Relaxed structures: Fm-3m Rb2TeCl6(110) on Fd-3m Lu2Ti2O7(110)

1 cell of Rb2TeCl6(110) on 1 of Lu2Ti2O7(110), with [1-10] along [1-10]; the film is strained by −2.0% and −2.0% in the plane and +2.0% along its normal. The learned potential PET-MAD placed the film on the substrate, for up to three pairs of terminations. DFT then relaxed up to 6 Å on each side of the interface, with the rest of the substrate held and the rest of the film rigid, and the same atoms of each slab alone.

The interface (36 Cl, 24 Lu, 84 O, 12 Rb, 6 Te and 24 Ti atoms), relaxed in r2SCAN+rVV10:
186
Lattice="7.0265 0 0 0 9.937 0 0 0 57.6" pbc="T T F"
O 1.916 7.409 7.019
O 5.103 7.409 7.015
Ti 3.511 8.386 7.312
Lu 7.025 8.839 7.348
O 2.132 9.895 7.488
O 4.899 9.895 7.491
O 0.001 0.979 8.453
O 3.514 1.992 8.824
O 7.024 4.833 8.835
Ti 1.836 1.094 8.933
Ti 5.19 1.095 8.931
O 3.51 5.107 8.953
Lu 1.76 6.287 8.992
Lu 5.262 6.286 8.992
O 3.513 7.898 9.036
O 7.024 7.701 9.055
O 1.466 2.564 10.261
O 5.559 2.562 10.266
Lu 3.515 3.628 10.419
Ti 0 3.838 10.393
O 1.921 9.927 10.381
O 5.104 9.928 10.381
Ti 3.514 8.68 10.861
O 1.419 5.017 11.026
O 5.603 5.015 11.023
Lu 0.001 8.559 10.966
O 2.077 7.5 11.095
O 4.949 7.501 11.098
O 3.513 2.57 12.41
O 3.51 9.61 12.448
O 7.024 0.06 12.534
Lu 1.696 1.398 12.466
Lu 5.332 1.404 12.461
O 0 2.934 12.456
O 3.515 5.457 12.538
Ti 1.768 6.138 12.509
Ti 5.266 6.137 12.509
O 0.001 7.045 12.53
O 1.467 4.968 13.967
O 5.559 4.968 13.967
O 2.046 7.453 13.967
O 4.981 7.453 13.967
Ti 0 3.726 14.256
Lu 3.513 3.726 14.256
Lu 0 8.695 14.256
Ti 3.513 8.695 14.256
O 2.046 0 14.546
O 4.981 0 14.546
O 1.467 2.484 14.546
O 5.559 2.484 14.546
O 0 0.409 16.013
Ti 1.757 1.242 16.013
Ti 5.27 1.242 16.013
O 3.513 2.075 16.013
O 0 4.559 16.013
O 3.513 4.968 16.013
Lu 1.757 6.211 16.013
Lu 5.27 6.211 16.013
O 0 7.453 16.013
O 3.513 7.862 16.013
O 2.046 0 17.48
O 4.981 0 17.48
O 1.467 2.484 17.48
O 5.559 2.484 17.48
Ti 0 3.726 17.769
Lu 3.513 3.726 17.769
Lu 0 8.695 17.769
Ti 3.513 8.695 17.769
O 1.467 4.968 18.059
O 5.559 4.968 18.059
O 2.046 7.453 18.059
O 4.981 7.453 18.059
O 0 0 19.526
Lu 1.757 1.242 19.526
Lu 5.27 1.242 19.526
O 3.513 2.484 19.526
O 0 2.893 19.526
O 3.513 5.378 19.526
Ti 1.757 6.211 19.526
Ti 5.27 6.211 19.526
O 0 7.044 19.526
O 3.513 9.528 19.526
O 1.467 4.968 20.993
O 5.559 4.968 20.993
O 2.046 7.453 20.993
O 4.981 7.453 20.993
Ti 0 3.726 21.283
Lu 3.513 3.726 21.283
Lu 0 8.695 21.283
Ti 3.513 8.695 21.283
O 2.046 0 21.572
O 4.981 0 21.572
O 1.467 2.484 21.572
O 5.559 2.484 21.572
O 7.025 0.482 22.981
Ti 1.749 1.176 23.018
Ti 5.273 1.177 23.017
O 3.511 2.096 23.008
O 3.515 5.032 22.991
O 7.025 4.652 23.069
Lu 1.832 6.378 23.072
Lu 5.205 6.371 23.059
O 0.002 7.529 23.103
O 3.518 7.885 23.072
O 1.447 2.527 24.44
O 5.571 2.532 24.443
O 2.061 0.025 24.495
O 4.946 0.038 24.491
Lu 3.506 3.61 24.582
Ti 7.025 3.715 24.641
O 1.603 4.955 25.109
O 5.429 4.964 25.108
Lu 0.013 8.603 25.067
Ti 3.509 8.812 25.109
O 2.056 7.516 25.231
O 4.988 7.533 25.238
O 7.023 2.9 26.429
O 7.016 0.166 26.503
Lu 1.751 1.329 26.477
Lu 5.256 1.33 26.461
O 3.501 2.747 26.49
Ti 1.693 6.051 26.571
Ti 5.354 6.084 26.552
O 0.016 6.926 26.584
O 3.508 9.861 26.632
O 3.526 5.847 27.007
O 1.397 4.863 27.994
O 5.66 4.912 28
Ti 0.006 3.383 28.133
Lu 3.602 3.962 28.209
O 1.462 2.308 28.5
O 5.464 2.398 28.48
Cl 1.685 8.184 28.71
Cl 5.347 8.195 28.707
Rb 7.016 0.646 30.415
Te 3.516 8.117 30.409
Cl 3.512 0.578 30.498
Cl 3.513 5.313 30.552
Rb 0.007 5.872 30.569
Cl 1.772 3.014 32.291
Cl 5.257 3.018 32.288
Cl 1.763 8.123 32.283
Cl 5.268 8.121 32.284
Rb 3.515 0.564 34.15
Te 0.001 3.06 34.11
Cl 0.005 5.615 34.084
Rb 3.516 5.596 34.1
Cl 7.026 0.545 34.182
Cl 1.77 3.078 35.93
Cl 5.256 3.083 35.931
Cl 1.745 8.049 35.954
Cl 5.285 8.043 35.952
Rb 0 0.609 37.77
Cl 3.52 0.651 37.766
Rb 0.002 5.55 37.771
Cl 3.508 5.507 37.771
Te 3.514 8.048 37.77
Cl 1.771 3.075 39.609
Cl 5.258 3.081 39.61
Cl 5.283 8.046 39.586
Cl 1.743 8.052 39.587
Cl 7.021 0.539 41.428
Rb 3.515 0.581 41.427
Te 0.001 3.079 41.427
Cl 0.006 5.62 41.423
Rb 3.514 5.577 41.426
Cl 1.77 3.078 43.243
Cl 5.256 3.083 43.244
Cl 1.745 8.049 43.267
Cl 5.285 8.043 43.265
Cl 3.519 0.647 45.048
Rb 0.001 0.644 45.105
Rb 0.003 5.511 45.105
Cl 3.507 5.513 45.053
Te 3.516 8.051 45.076
Cl 1.743 3.071 46.928
Cl 5.287 3.079 46.928
Cl 5.276 8.05 46.936
Cl 1.751 8.056 46.93
Rb 3.518 0.74 48.528
Rb 3.514 5.421 48.512
Cl 7.023 0.527 48.804
Cl 0.006 5.632 48.787
Te 0.004 3.082 48.867
Cl 1.857 3.084 50.536
Cl 5.179 3.09 50.537

The strained slab of Fm-3m Rb2TeCl6(110) alone (36 Cl, 12 Rb and 6 Te atoms), relaxed in r2SCAN+rVV10:
54
Lattice="7.0265 0 0 0 9.937 0 0 0 35.84" pbc="T T F"
Cl 1.668 8.066 6.996
Cl 5.368 8.062 6.995
Cl 3.521 0.672 8.74
Cl 3.515 5.511 8.73
Te 3.518 8.06 8.662
Rb 0.005 0.464 9.007
Rb 0.006 5.719 8.999
Cl 1.778 3.09 10.606
Cl 5.254 3.095 10.608
Cl 1.765 8.059 10.599
Cl 5.272 8.055 10.597
Rb 3.518 0.541 12.4
Te 0.003 3.091 12.447
Rb 3.518 5.638 12.399
Cl 0.001 0.555 12.468
Cl 0.008 5.626 12.469
Cl 1.774 3.089 14.252
Cl 5.26 3.094 14.252
Cl 1.749 8.06 14.276
Cl 5.289 8.054 14.274
Rb 0.004 0.62 16.091
Cl 3.523 0.662 16.088
Cl 3.512 5.518 16.093
Rb 0.006 5.561 16.093
Te 3.518 8.059 16.092
Cl 1.775 3.086 17.931
Cl 5.262 3.092 17.932
Cl 1.747 8.063 17.909
Cl 5.287 8.057 17.908
Cl 7.025 0.55 19.749
Rb 3.519 0.592 19.749
Te 0.005 3.09 19.748
Cl 0.01 5.631 19.745
Rb 3.518 5.588 19.748
Cl 1.774 3.089 21.564
Cl 5.26 3.094 21.565
Cl 1.749 8.06 21.589
Cl 5.289 8.054 21.587
Rb 0.005 0.655 23.427
Cl 3.523 0.658 23.37
Rb 0.006 5.522 23.426
Cl 3.511 5.524 23.374
Te 3.52 8.062 23.397
Cl 1.747 3.082 25.25
Cl 5.291 3.09 25.25
Cl 1.754 8.067 25.251
Cl 5.28 8.061 25.258
Rb 3.521 0.751 26.849
Rb 3.518 5.432 26.834
Cl 0.001 0.538 27.125
Cl 0.01 5.643 27.109
Te 0.008 3.093 27.189
Cl 1.861 3.095 28.857
Cl 5.183 3.101 28.859
